Relaxed point defects in CdIn2GeN4 (I-42m)

Each is one defect in a periodic cell, named by the atoms that it adds and removes. Nearby atoms may have rearranged, and its site needn't be the most stable one. Unless it was free, the lattice is the bulk crystal's, which may come from another functional.

One N vacancy (Cd8Ge8In16N31, charge +3), relaxed in r2SCAN+rVV10:
63
Lattice="-9.9176 0 0 0 -9.9176 0 -4.9588 -4.9588 9.2343" pbc="T T T"
Cd -4.96 -4.958 0.007
Ge -2.479 -2.476 0.005
N -6.357 -8.485 1.096
N -1.404 -8.529 1.083
N -8.486 -6.352 1.093
N -3.546 -6.361 1.082
N -1.405 -3.552 1.104
N -6.362 -3.542 1.083
N -8.535 -1.406 1.084
N -3.548 -1.403 1.109
In -7.232 -10.064 2.118
In -10.061 -7.228 2.121
In -2.506 -9.899 2.301
In -4.935 -7.416 2.306
In -7.416 -4.935 2.306
In -2.51 -4.938 2.297
In -9.904 -2.509 2.298
In -4.939 -2.506 2.299
N -6.046 -11.02 3.544
N -10.947 -10.949 3.478
N -3.896 -8.841 3.514
N -11.02 -6.042 3.54
N -6.007 -6.009 3.493
N -8.84 -3.896 3.515
N -3.873 -3.873 3.535
Ge -4.96 -9.914 4.606
Cd -2.52 -7.437 4.616
Ge -9.915 -4.959 4.605
Ge -4.95 -4.947 4.624
Cd -7.436 -2.522 4.62
Cd -2.501 -2.502 4.641
Cd -7.306 -7.307 4.724
Ge -10.134 -10.136 4.867
N -8.817 -11.019 5.74
N -3.882 -10.987 5.699
N -11.014 -8.816 5.734
N -6.067 -8.847 5.683
N -8.847 -6.073 5.681
N -3.888 -6.039 5.713
N -10.983 -3.883 5.702
N -6.038 -3.891 5.715
In -4.963 -12.404 6.915
In -4.965 -7.429 6.926
In -12.405 -4.96 6.915
In -7.43 -4.965 6.927
In -9.929 -12.459 6.982
In -12.455 -9.929 6.977
In -7.429 -9.901 6.965
In -9.907 -7.427 6.966
N -13.477 -13.476 8.131
N -8.503 -13.498 8.148
N -11.315 -11.319 8.136
N -6.347 -11.32 8.136
N -13.492 -8.504 8.142
N -6.367 -6.368 8.137
N -11.322 -6.344 8.14
N -8.518 -8.516 8.153
Ge -12.406 -12.403 9.206
Ge -7.443 -12.383 9.213
Cd -4.975 -9.883 9.223
Ge -12.391 -7.441 9.214
Cd -9.883 -4.977 9.226
Cd -4.964 -4.963 9.204

One N vacancy (Cd8Ge8In16N31, charge +1), relaxed in r2SCAN+rVV10:
63
Lattice="-9.9176 0 0 0 -9.9176 0 -4.9588 -4.9588 9.2343" pbc="T T T"
Cd -4.972 -9.925 0.031
Ge -2.453 -7.439 0.011
Cd -9.919 -4.966 0.006
Cd -4.957 -4.956 0.015
Ge -2.481 -2.481 0.005
Ge -7.438 -2.449 0.013
N -6.376 -8.514 1.096
N -1.371 -8.51 1.125
N -8.513 -6.371 1.085
N -3.547 -6.368 1.087
N -1.403 -3.56 1.096
N -6.368 -3.546 1.089
N -8.514 -1.365 1.128
N -3.557 -1.407 1.102
In -2.495 -9.908 2.294
In -9.838 -7.489 2.35
In -4.952 -7.435 2.293
In -7.438 -4.953 2.292
In -2.466 -4.977 2.304
In -9.911 -2.496 2.294
In -4.978 -2.466 2.309
In -7.503 -9.832 2.361
N -10.993 -10.992 3.504
N -6.072 -10.96 3.509
N -3.885 -8.837 3.516
N -10.96 -6.069 3.509
N -6.04 -6.04 3.502
N -8.834 -3.885 3.517
N -3.888 -3.889 3.505
Ge -4.971 -9.906 4.602
Cd -7.445 -7.446 4.577
Cd -2.493 -7.427 4.599
Ge -9.906 -4.97 4.601
Ge -4.965 -4.962 4.606
Cd -7.43 -2.49 4.605
Cd -2.498 -2.5 4.625
Ge -9.992 -9.994 4.683
N -8.839 -10.999 5.713
N -3.887 -10.977 5.701
N -10.989 -8.817 5.704
N -6.07 -8.827 5.681
N -8.826 -6.073 5.682
N -3.888 -6.038 5.701
N -10.978 -3.892 5.699
N -6.038 -3.887 5.703
In -4.959 -12.398 6.913
In -12.415 -9.91 6.942
In -7.435 -9.911 6.942
In -9.911 -7.428 6.95
In -4.97 -7.435 6.919
In -12.4 -4.961 6.912
In -7.435 -4.969 6.921
In -9.911 -12.432 6.952
N -13.47 -13.473 8.119
N -11.311 -11.316 8.129
N -6.356 -11.324 8.129
N -13.476 -8.489 8.15
N -8.517 -8.518 8.145
N -6.363 -6.364 8.143
N -11.322 -6.35 8.137
N -8.503 -13.498 8.162
Ge -12.399 -12.398 9.214
Cd -4.958 -4.955 9.217

One N vacancy (Cd8Ge8In16N31, charge -1), loosely relaxed in r2SCAN+rVV10:
63
Lattice="-9.9176 0 0 0 -9.9176 0 -4.9588 -4.9588 9.2343" pbc="T T T"
Ge -2.459 -7.453 0.023
Ge -2.485 -2.473 0.011
Ge -7.44 -2.438 0.014
Cd -4.992 -9.925 0.051
N -8.514 -6.306 1.023
N -6.413 -8.517 1.117
N -1.365 -8.501 1.142
N -3.557 -6.366 1.086
N -1.406 -3.559 1.093
N -6.361 -3.533 1.082
N -8.518 -1.366 1.132
N -3.552 -1.401 1.116
In -2.468 -9.912 2.319
In -9.79 -7.463 2.326
In -4.961 -7.443 2.289
In -2.474 -4.975 2.306
In -7.438 -4.948 2.275
In -9.918 -2.493 2.305
In -4.987 -2.449 2.318
In -7.6 -9.795 2.427
N -10.988 -11.011 3.543
N -6.095 -10.944 3.505
N -3.89 -8.837 3.52
N -10.961 -6.062 3.491
N -6.043 -6.035 3.497
N -8.832 -3.887 3.513
N -3.895 -3.878 3.508
Ge -9.851 -10.005 4.64
Ge -4.985 -9.904 4.601
Cd -12.374 -7.448 4.593
Cd -7.481 -7.443 4.553
Ge -9.912 -4.971 4.593
Ge -4.961 -4.967 4.603
Cd -7.423 -2.498 4.614
Cd -2.498 -2.496 4.641
N -3.904 -10.972 5.707
N -10.94 -8.862 5.676
N -6.09 -8.819 5.674
N -8.836 -6.065 5.685
N -3.878 -6.049 5.684
N -10.986 -3.903 5.698
N -6.031 -3.897 5.71
N -8.814 -11.066 5.77
In -4.965 -12.397 6.923
In -12.388 -9.912 6.918
In -7.443 -9.922 6.946
In -9.92 -7.444 6.933
In -4.973 -7.434 6.906
In -12.403 -4.967 6.909
In -7.441 -4.969 6.927
In -9.908 -12.458 6.968
N -13.471 -13.477 8.118
N -11.312 -11.326 8.123
N -6.363 -11.331 8.141
N -13.454 -8.47 8.119
N -8.516 -8.508 8.146
N -6.361 -6.367 8.142
N -11.316 -6.348 8.134
N -8.504 -13.525 8.193
Cd -4.964 -14.866 9.222
Ge -12.407 -12.388 9.215
Cd -9.92 -9.917 9.233
Cd -4.965 -9.893 9.206

One N vacancy (Cd8Ge8In16N31, charge +2, atomic moments summing to 0.6 μB), relaxed in r2SCAN+rVV10:
63
Lattice="-9.9176 0 0 0 -9.9176 0 -4.9588 -4.9588 9.2343" pbc="T T T"
Cd -4.958 -4.955 0.008
Cd -0.008 -4.952 0.007
Ge -7.435 -2.457 0.001
Ge -2.48 -2.479 0.006
Cd -4.954 -0.013 0.02
N -6.363 -8.498 1.09
N -1.385 -8.519 1.109
N -8.497 -6.359 1.087
N -3.547 -6.363 1.08
N -1.403 -3.557 1.099
N -6.365 -3.543 1.082
N -8.522 -1.381 1.112
N -3.553 -1.406 1.105
In -7.403 -9.914 2.272
In -2.501 -9.904 2.296
In -9.919 -7.393 2.267
In -4.941 -7.424 2.297
In -2.484 -4.962 2.297
In -7.424 -4.941 2.299
In -9.907 -2.503 2.294
In -4.964 -2.482 2.303
N -10.976 -10.977 3.495
N -6.061 -10.985 3.523
N -3.888 -8.838 3.514
N -10.985 -6.056 3.52
N -6.028 -6.029 3.498
N -8.835 -3.888 3.516
N -3.883 -3.885 3.516
Ge -4.965 -9.909 4.602
Cd -7.399 -7.401 4.617
Cd -2.506 -7.427 4.604
Ge -9.909 -4.965 4.601
Ge -4.961 -4.958 4.614
Cd -7.429 -2.505 4.611
Cd -2.505 -2.505 4.631
Ge -10.058 -10.059 4.773
N -8.824 -11.01 5.729
N -3.882 -10.981 5.698
N -11.003 -8.815 5.721
N -6.069 -8.836 5.679
N -8.835 -6.075 5.677
N -3.888 -6.039 5.707
N -10.979 -3.885 5.699
N -6.037 -3.89 5.709
In -4.96 -12.402 6.913
In -4.973 -7.431 6.919
In -12.404 -4.96 6.913
In -7.432 -4.973 6.919
In -9.916 -12.446 6.968
In -12.435 -9.915 6.96
In -7.429 -9.906 6.955
In -9.909 -7.425 6.959
N -13.473 -13.474 8.125
N -11.312 -11.316 8.128
N -6.347 -11.321 8.132
N -8.517 -8.516 8.148
N -6.365 -6.366 8.141
N -11.322 -6.344 8.137
N -8.498 -13.501 8.157
N -13.487 -8.494 8.15
Ge -12.401 -12.398 9.206
Ge -7.42 -12.39 9.232
Cd -4.961 -4.96 9.211

One Cd vacancy (Cd7Ge8In16N32, charge -2), relaxed in r2SCAN+rVV10:
63
Lattice="-9.9176 0 0 0 -9.9176 0 -4.9588 -4.9588 9.2343" pbc="T T T"
Ge -2.494 -7.424 0.016
Ge -7.427 -2.49 0.015
N -6.346 -8.489 1.086
N -1.44 -8.478 1.076
N -8.49 -6.344 1.084
N -3.582 -6.335 1.101
N -6.335 -3.581 1.1
N -1.426 -3.569 1.087
N -8.478 -1.44 1.079
N -3.571 -1.426 1.085
In -7.488 -9.916 2.219
In -2.43 -9.917 2.219
In -9.916 -7.488 2.217
In -9.918 -2.429 2.222
In -4.95 -7.443 2.32
In -2.473 -4.966 2.319
In -7.444 -4.949 2.32
In -4.968 -2.471 2.319
N -11.004 -11.004 3.509
N -6.057 -10.966 3.501
N -3.861 -8.87 3.501
N -8.831 -8.831 3.508
N -10.964 -6.056 3.499
N -6.034 -6.034 3.53
N -8.868 -3.861 3.502
N -3.884 -3.882 3.529
Cd -12.399 -12.399 4.634
Ge -9.918 -9.916 4.584
Ge -4.959 -9.917 4.608
Cd -7.436 -7.437 4.634
Cd -2.477 -7.44 4.593
Ge -9.918 -4.959 4.608
Ge -4.959 -4.957 4.631
Cd -7.438 -2.478 4.595
N -8.842 -10.99 5.688
N -3.911 -11.013 5.719
N -10.99 -8.843 5.689
N -6.005 -8.822 5.718
N -8.823 -6.007 5.718
N -3.873 -6.043 5.709
N -11.013 -3.912 5.718
N -6.042 -3.874 5.711
In -9.924 -12.404 6.899
In -12.403 -9.923 6.899
In -7.431 -9.91 6.901
In -9.911 -7.432 6.902
In -4.96 -12.447 7.001
In -4.958 -7.388 6.998
In -12.446 -4.959 6.999
In -7.388 -4.958 6.999
N -8.53 -13.453 8.134
N -13.435 -13.438 8.144
N -11.29 -11.291 8.117
N -6.382 -11.304 8.135
N -13.452 -8.53 8.133
N -8.542 -8.545 8.119
N -11.303 -6.382 8.134
N -6.397 -6.399 8.142
Ge -12.383 -12.381 9.201
Cd -9.917 -9.918 9.232
Cd -4.959 -9.915 9.231
Ge -7.452 -7.45 9.201
Cd -9.918 -4.957 9.231

One Ge vacancy (Cd8Ge7In16N32, charge -4), loosely relaxed in r2SCAN+rVV10:
63
Lattice="-9.9176 0 0 0 -9.9176 0 -4.9588 -4.9588 9.2343" pbc="T T T"
Ge -2.48 -7.438 0.008
Ge -7.441 -2.475 0.016
Cd -9.917 -9.919 0.06
N -6.346 -8.518 1.052
N -1.415 -8.502 1.117
N -8.516 -6.357 1.058
N -3.567 -6.35 1.091
N -6.35 -3.567 1.095
N -1.399 -3.573 1.051
N -8.503 -1.415 1.123
N -3.56 -1.402 1.058
In -4.971 -7.45 2.293
In -7.445 -4.98 2.293
In -2.468 -4.946 2.294
In -4.938 -2.47 2.293
In -2.425 -9.957 2.375
In -7.481 -9.879 2.368
In -9.879 -7.492 2.375
In -9.957 -2.439 2.366
N -11.069 -11.085 3.524
N -6.007 -10.998 3.496
N -8.749 -8.762 3.526
N -3.899 -8.837 3.502
N -10.997 -6.017 3.501
N -6.02 -6.027 3.511
N -8.836 -3.911 3.495
N -3.89 -3.894 3.512
Cd -12.387 -12.386 4.61
Cd -7.456 -12.379 4.623
Ge -4.958 -9.916 4.614
Cd -12.372 -7.463 4.643
Cd -7.446 -7.446 4.611
Ge -9.918 -4.959 4.614
Ge -4.956 -4.96 4.612
N -8.777 -11.057 5.694
N -3.91 -10.996 5.734
N -11.048 -8.786 5.713
N -6.007 -8.837 5.733
N -8.839 -6.006 5.734
N -3.892 -6.024 5.715
N -10.997 -3.908 5.732
N -6.027 -3.89 5.706
In -4.978 -12.39 6.933
In -9.887 -12.342 6.853
In -12.352 -9.877 6.862
In -7.492 -9.947 6.854
In -9.957 -7.482 6.863
In -4.94 -7.445 6.937
In -12.388 -4.975 6.937
In -7.445 -4.938 6.934
N -13.488 -13.486 8.135
N -11.333 -11.33 8.11
N -8.504 -8.502 8.109
N -6.349 -6.348 8.135
N -8.52 -13.477 8.161
N -6.358 -11.316 8.16
N -13.485 -8.515 8.177
N -11.319 -6.349 8.177
Ge -12.395 -12.396 9.215
Cd -9.918 -9.916 9.177
Cd -4.959 -9.927 9.23
Ge -7.439 -7.441 9.215
Cd -9.908 -4.959 9.232

One Ge vacancy (Cd8Ge7In16N32, charge -3, atomic moments summing to 0.7 μB), loosely relaxed in r2SCAN+rVV10:
63
Lattice="-9.9176 0 0 0 -9.9176 0 -4.9588 -4.9588 9.2343" pbc="T T T"
Ge -2.474 -7.444 0.01
Ge -7.431 -2.486 0.007
Cd -9.915 -9.92 0.052
N -6.367 -8.544 1.067
N -1.409 -8.509 1.116
N -8.511 -6.351 1.053
N -3.557 -6.36 1.099
N -6.346 -3.572 1.088
N -1.375 -3.553 1.063
N -8.5 -1.419 1.11
N -3.567 -1.407 1.053
In -4.983 -7.455 2.28
In -7.447 -4.974 2.296
In -2.463 -4.935 2.28
In -4.945 -2.469 2.296
In -2.436 -9.959 2.355
In -7.515 -9.884 2.396
In -9.877 -7.483 2.354
In -9.954 -2.408 2.394
N -6.024 -10.999 3.498
N -3.905 -8.845 3.493
N -10.989 -6.012 3.492
N -6.019 -6.029 3.504
N -8.834 -3.896 3.497
N -3.887 -3.896 3.503
N -11.084 -11.047 3.555
N -8.783 -8.742 3.554
Cd -2.509 -7.408 4.54
Cd -7.464 -12.373 4.648
Ge -4.966 -9.921 4.606
Cd -7.429 -7.443 4.606
Ge -9.913 -4.953 4.606
Ge -4.954 -4.962 4.601
Cd -2.471 -2.486 4.602
N -8.805 -11.03 5.703
N -3.917 -11.012 5.717
N -6.006 -8.843 5.729
N -8.822 -6 5.718
N -3.884 -6.032 5.707
N -10.992 -3.911 5.727
N -6.022 -3.894 5.701
N -11.174 -8.657 5.819
In -9.872 -12.364 6.857
In -4.978 -12.402 6.935
In -12.385 -9.974 6.895
In -7.471 -9.964 6.859
In -9.862 -7.447 6.898
In -4.945 -7.448 6.928
In -12.386 -4.97 6.928
In -7.432 -4.937 6.935
N -13.481 -13.492 8.132
N -11.311 -11.352 8.126
N -13.452 -8.525 8.133
N -8.484 -8.524 8.125
N -11.31 -6.38 8.136
N -6.343 -6.353 8.131
N -8.515 -13.489 8.167
N -6.346 -11.321 8.168
Ge -12.398 -12.409 9.224
Cd -14.868 -9.914 9.228
Cd -9.907 -9.929 9.197
Ge -7.427 -7.437 9.222
Cd -9.92 -4.963 9.23

One In vacancy (Cd8Ge8In15N32, charge -3), loosely relaxed in r2SCAN+rVV10:
63
Lattice="-9.9176 0 0 0 -9.9176 0 -4.9588 -4.9588 9.2343" pbc="T T T"
Ge -2.481 -7.469 0.016
Ge -7.436 -7.404 0.013
Cd -4.969 -4.944 0.007
Cd -4.947 -0.014 0.006
Cd -9.908 -9.789 0.108
Cd -9.926 -5.088 0.113
N -6.336 -8.525 1.074
N -1.434 -8.5 1.083
N -8.478 -6.377 1.081
N -3.578 -6.348 1.077
N -1.399 -3.565 1.084
N -6.375 -3.545 1.107
N -8.515 -1.39 1.083
N -3.542 -1.414 1.105
In -7.49 -9.855 2.32
In -2.426 -9.865 2.289
In -4.96 -7.435 2.311
In -7.495 -5.009 2.291
In -2.427 -5.017 2.322
In -9.918 -2.476 2.3
In -4.959 -2.478 2.306
N -11.009 -11.016 3.533
N -6.027 -10.978 3.502
N -8.85 -8.865 3.532
N -3.871 -8.835 3.528
N -10.978 -6.005 3.532
N -6.047 -6.037 3.529
N -8.826 -3.855 3.534
N -3.889 -3.895 3.504
Cd -12.271 -7.443 4.51
Cd -7.559 -7.429 4.52
Cd -7.423 -12.383 4.61
Ge -9.889 -9.912 4.589
Ge -4.964 -9.9 4.609
Ge -9.949 -4.954 4.593
Ge -4.956 -4.97 4.611
Cd -2.492 -2.49 4.612
N -8.835 -11.012 5.72
N -3.895 -10.989 5.713
N -10.989 -8.877 5.73
N -6.045 -8.815 5.692
N -3.872 -6.059 5.692
N -8.846 -5.993 5.731
N -10.999 -3.857 5.727
N -6.021 -3.881 5.714
In -9.914 -12.395 6.92
In -12.408 -9.915 6.942
In -7.439 -9.906 6.903
In -9.917 -7.436 6.892
In -4.958 -7.437 6.925
In -12.395 -4.967 6.904
In -7.426 -4.955 6.942
In -4.958 -12.394 6.95
N -13.436 -13.467 8.113
N -8.539 -13.481 8.12
N -11.293 -11.311 8.116
N -6.397 -11.325 8.116
N -8.514 -8.503 8.129
N -11.32 -6.373 8.129
N -13.5 -8.527 8.157
N -6.335 -6.35 8.155
Ge -12.411 -7.439 9.232
Ge -7.424 -7.434 9.231

One In vacancy (Cd8Ge8In15N32, charge -2, atomic moments summing to 0.7 μB), loosely relaxed in r2SCAN+rVV10:
63
Lattice="-9.9176 0 0 0 -9.9176 0 -4.9588 -4.9588 9.2343" pbc="T T T"
Ge -7.441 -7.45 0.01
Ge -2.479 -7.47 0.011
Ge -7.448 -2.48 0.001
Cd -4.948 -0.013 0.012
Cd -9.914 -9.81 0.114
Cd -0.033 -5.038 0.054
N -8.453 -6.294 1.026
N -6.35 -8.532 1.091
N -1.425 -8.498 1.08
N -3.577 -6.356 1.072
N -6.364 -3.552 1.099
N -1.399 -3.557 1.085
N -8.511 -1.397 1.088
N -3.542 -1.412 1.104
In -7.491 -9.874 2.34
In -2.423 -9.865 2.281
In -4.954 -7.446 2.309
In -7.457 -4.977 2.317
In -2.453 -4.995 2.288
In -9.92 -2.465 2.302
In -4.953 -2.477 2.306
N -11.01 -11.009 3.533
N -6.027 -10.992 3.51
N -8.849 -8.852 3.531
N -3.872 -8.846 3.523
N -6.038 -6.047 3.527
N -8.824 -3.853 3.529
N -3.882 -3.9 3.504
N -11.019 -5.966 3.572
Cd -12.293 -7.469 4.528
Cd -7.54 -7.439 4.535
Cd -7.423 -12.38 4.629
Ge -9.891 -9.904 4.585
Ge -4.962 -9.909 4.611
Ge -4.951 -4.976 4.609
Ge -9.909 -4.939 4.616
Cd -2.495 -2.48 4.606
N -8.85 -11.01 5.726
N -3.895 -10.996 5.715
N -10.986 -8.871 5.732
N -6.039 -8.823 5.695
N -3.856 -6.066 5.681
N -8.834 -6 5.736
N -11.014 -3.869 5.716
N -6.018 -3.894 5.712
In -9.923 -12.398 6.922
In -4.966 -12.398 6.944
In -12.409 -9.916 6.929
In -7.442 -9.907 6.898
In -9.913 -7.437 6.902
In -4.957 -7.44 6.92
In -12.401 -4.974 6.916
In -7.421 -4.952 6.953
N -13.455 -13.478 8.116
N -8.546 -13.477 8.12
N -11.327 -11.322 8.133
N -6.4 -11.326 8.112
N -8.51 -8.506 8.131
N -11.318 -6.374 8.134
N -13.49 -8.528 8.153
N -6.327 -6.352 8.153
Cd -9.923 -9.909 9.229
Ge -7.426 -7.429 9.227

One interstitial N atom (Cd8Ge8In16N33, charge +1, atomic moments summing to 1.5 μB), loosely relaxed in r2SCAN+rVV10:
65
Lattice="-9.9176 0 0 0 -9.9176 0 -4.9588 -4.9588 9.2343" pbc="T T T"
Cd -0.022 -9.915 0.033
Cd -4.989 -4.956 0.006
Ge -7.461 -2.499 0.021
N -6.278 -8.501 0.987
N -1.48 -8.526 1.058
N -8.523 -6.364 1.088
N -3.575 -6.348 1.092
N -6.383 -3.559 1.119
N -1.422 -3.539 1.099
N -8.534 -1.402 1.12
N -3.581 -1.41 1.08
In -7.16 -10.057 2.091
In -10.096 -7.278 2.151
In -2.535 -9.922 2.304
In -4.973 -7.427 2.301
In -7.465 -4.964 2.321
In -2.516 -4.932 2.301
In -9.948 -2.478 2.336
In -4.932 -2.523 2.307
N -11.124 -11.068 3.546
N -5.996 -11.049 3.546
N -9.377 -8.877 3.455
N -3.918 -8.839 3.525
N -8.086 -8.681 3.461
N -11.053 -6.015 3.543
N -6.007 -5.992 3.496
N -8.87 -3.891 3.534
N -3.878 -3.884 3.539
Cd -7.469 -12.389 4.606
Ge -4.967 -9.92 4.638
Cd -2.527 -7.434 4.626
Ge -9.949 -4.959 4.63
Ge -4.959 -4.938 4.623
Ge -10.167 -10.048 4.748
Cd -2.55 -2.528 4.69
Cd -7.235 -7.223 4.856
N -8.892 -10.987 5.7
N -3.917 -11.004 5.743
N -8.883 -6.037 5.74
N -3.909 -6.029 5.727
N -11.017 -3.903 5.74
N -6.061 -3.875 5.701
N -11.11 -8.851 5.782
N -6.009 -8.853 5.772
In -9.965 -12.402 6.937
In -5.001 -12.406 6.942
In -7.472 -9.908 6.917
In -9.958 -7.456 6.938
In -7.448 -4.936 6.934
In -12.493 -9.932 7
In -4.95 -7.419 6.975
In -12.425 -4.968 6.95
N -8.535 -13.451 8.096
N -11.348 -11.311 8.144
N -6.397 -11.311 8.137
N -8.54 -8.518 8.139
N -6.382 -6.347 8.147
N -13.507 -13.481 8.154
N -13.517 -8.512 8.194
N -11.354 -6.377 8.158
Cd -9.865 -4.986 9.143
Ge -12.412 -12.405 9.222
Ge -7.496 -12.382 9.207
Cd -5.011 -9.903 9.23
Ge -7.457 -7.437 9.225

One interstitial N atom (Cd8Ge8In16N33, charge +3), loosely relaxed in r2SCAN+rVV10:
65
Lattice="-9.9176 0 0 0 -9.9176 0 -4.9588 -4.9588 9.2343" pbc="T T T"
Ge -2.488 -7.453 0.008
Ge -7.446 -2.492 0.009
N -6.382 -8.513 1.098
N -1.395 -8.528 1.083
N -8.508 -6.388 1.101
N -3.578 -6.375 1.079
N -6.37 -3.586 1.082
N -8.523 -1.402 1.081
N -1.723 -3.254 1.244
N -3.294 -1.686 1.203
N -2.522 -2.458 1.934
In -7.455 -9.895 2.307
In -9.891 -7.456 2.311
In -5.001 -7.441 2.309
In -7.44 -5.007 2.313
In -2.569 -5.122 2.434
In -9.775 -2.411 2.437
In -2.399 -9.765 2.455
In -5.134 -2.582 2.455
N -6.066 -10.976 3.523
N -8.83 -8.836 3.542
N -3.919 -8.83 3.525
N -10.976 -6.066 3.518
N -6.061 -6.068 3.545
N -8.828 -3.92 3.521
N -10.964 -10.972 3.555
N -3.924 -3.934 3.552
Cd -7.452 -12.405 4.638
Ge -9.896 -9.901 4.641
Ge -4.966 -9.931 4.62
Cd -7.446 -7.452 4.642
Cd -12.407 -7.442 4.638
Ge -9.931 -4.965 4.617
Ge -4.994 -5 4.641
Cd -2.489 -2.494 4.63
N -8.854 -11.027 5.705
N -3.891 -11.006 5.703
N -11.029 -8.855 5.696
N -6.036 -8.862 5.708
N -8.859 -6.039 5.703
N -3.868 -6.041 5.706
N -11.003 -3.893 5.703
N -6.039 -3.866 5.695
In -4.903 -7.476 6.848
In -9.99 -7.425 6.846
In -7.471 -4.906 6.843
In -9.941 -12.4 6.914
In -4.951 -12.421 6.911
In -7.419 -9.994 6.85
In -12.393 -9.945 6.909
In -12.413 -4.956 6.916
N -8.576 -8.582 7.996
N -6.315 -6.319 7.995
N -13.483 -13.488 8.138
N -11.327 -11.331 8.137
N -8.521 -13.499 8.156
N -6.366 -11.322 8.161
N -13.493 -8.53 8.158
N -11.315 -6.376 8.16
Ge -7.449 -7.447 8.805
Cd -10.043 -14.77 9.112
Cd -14.757 -10.056 9.104
Ge -12.405 -12.408 9.218
Cd -9.934 -9.938 9.226
Cd -4.959 -4.963 9.227

One interstitial N atom (Cd8Ge8In16N33, charge -1), loosely relaxed in r2SCAN+rVV10:
65
Lattice="-9.9176 0 0 0 -9.9176 0 -4.9588 -4.9588 9.2343" pbc="T T T"
Cd -9.919 -9.916 0.047
Ge -7.453 -7.474 0.012
Ge -2.499 -7.437 0.016
N -6.291 -8.547 1.001
N -8.534 -6.298 0.99
N -1.409 -8.5 1.121
N -3.57 -6.355 1.096
N -6.358 -3.551 1.075
N -1.447 -3.54 1.091
N -8.511 -1.422 1.094
N -3.558 -1.401 1.085
In -7.334 -9.971 2.232
In -2.487 -9.92 2.317
In -4.979 -7.461 2.286
In -9.944 -7.332 2.269
In -7.454 -4.966 2.261
In -2.522 -4.935 2.308
In -9.932 -2.491 2.297
In -4.949 -2.491 2.295
N -8.325 -8.453 3.195
N -5.977 -5.962 3.445
N -11.049 -11.06 3.53
N -6.019 -11.042 3.536
N -3.904 -8.852 3.524
N -11.046 -5.981 3.522
N -8.851 -3.895 3.498
N -3.873 -3.847 3.535
N -9.428 -8.512 4.107
Ge -4.974 -9.932 4.625
Cd -12.363 -7.488 4.627
Ge -9.932 -4.947 4.615
Ge -4.945 -4.934 4.599
Cd -7.468 -2.494 4.608
Cd -2.511 -12.412 4.677
Cd -7.275 -7.268 4.704
Ge -10.134 -10.026 4.794
N -8.899 -11.075 5.741
N -3.944 -11.03 5.738
N -6.04 -8.853 5.727
N -8.846 -5.991 5.73
N -3.89 -6.042 5.681
N -11.006 -3.891 5.729
N -6.052 -3.896 5.696
N -11.229 -8.976 5.895
In -9.94 -7.513 6.779
In -5.006 -12.43 6.943
In -7.491 -9.924 6.883
In -4.962 -7.423 6.924
In -12.414 -4.982 6.922
In -7.44 -4.951 6.939
In -9.94 -12.454 6.99
In -12.562 -10.004 7.088
N -13.494 -13.498 8.137
N -6.412 -11.326 8.122
N -8.539 -8.505 8.103
N -11.324 -6.413 8.081
N -6.361 -6.35 8.148
N -8.504 -13.497 8.17
N -11.331 -11.357 8.169
N -13.558 -8.493 8.193
Cd -9.928 -9.917 9.206
Cd -5.055 -9.903 9.222
Ge -12.403 -7.449 9.212
Ge -7.464 -7.434 9.206
Cd -9.911 -5.034 9.164

One interstitial N atom (Cd8Ge8In16N33, charge -3), loosely relaxed in r2SCAN+rVV10:
65
Lattice="-9.9176 0 0 0 -9.9176 0 -4.9588 -4.9588 9.2343" pbc="T T T"
Cd -4.962 -9.892 0.032
Ge -7.459 -7.461 0.03
Ge -2.496 -7.5 0.035
Cd -9.889 -4.967 0.03
Ge -7.495 -2.496 0.034
Cd -9.863 -9.868 0.066
N -3.771 -3.782 0.6
N -6.375 -8.513 1.129
N -1.324 -8.477 1.123
N -8.508 -6.377 1.13
N -1.206 -3.475 1.06
N -8.471 -1.329 1.124
N -3.47 -1.216 1.061
N -3.592 -6.573 1.172
N -6.564 -3.596 1.168
In -2.596 -4.864 2.087
In -4.858 -2.601 2.086
In -2.423 -9.864 2.317
In -9.864 -2.42 2.315
In -7.388 -9.926 2.384
In -4.987 -7.487 2.423
In -9.922 -7.39 2.382
In -7.486 -4.983 2.422
N -5.939 -11.075 3.456
N -11.07 -5.941 3.454
N -10.981 -10.982 3.556
N -3.826 -8.864 3.58
N -8.829 -8.832 3.565
N -6.074 -6.074 3.62
N -3.892 -3.898 3.589
N -8.862 -3.821 3.581
Ge -4.898 -10.004 4.597
Ge -9.914 -9.913 4.649
Cd -2.477 -7.37 4.608
Ge -10.002 -4.897 4.594
Cd -7.367 -2.477 4.615
Cd -2.496 -2.5 4.574
Ge -4.957 -4.955 4.657
Cd -7.475 -7.482 4.831
N -3.858 -11.069 5.736
N -8.833 -11.012 5.722
N -5.956 -8.972 5.685
N -11.012 -8.833 5.718
N -8.963 -5.959 5.673
N -11.066 -3.865 5.735
N -3.912 -6.07 5.753
N -6.064 -3.913 5.758
In -9.903 -12.439 6.907
In -12.433 -9.906 6.908
In -12.425 -4.992 6.95
In -4.991 -12.422 6.953
In -7.448 -9.924 6.974
In -5.071 -7.464 6.953
In -9.932 -7.439 6.961
In -7.458 -5.08 6.952
N -7.963 -7.951 7.354
N -13.467 -13.469 8.145
N -8.499 -13.502 8.105
N -11.384 -11.388 8.083
N -13.494 -8.505 8.104
N -6.383 -11.334 8.186
N -11.331 -6.381 8.185
N -6.232 -6.243 8.256
Cd -10.095 -10.108 9.197
Ge -7.482 -7.485 9.202
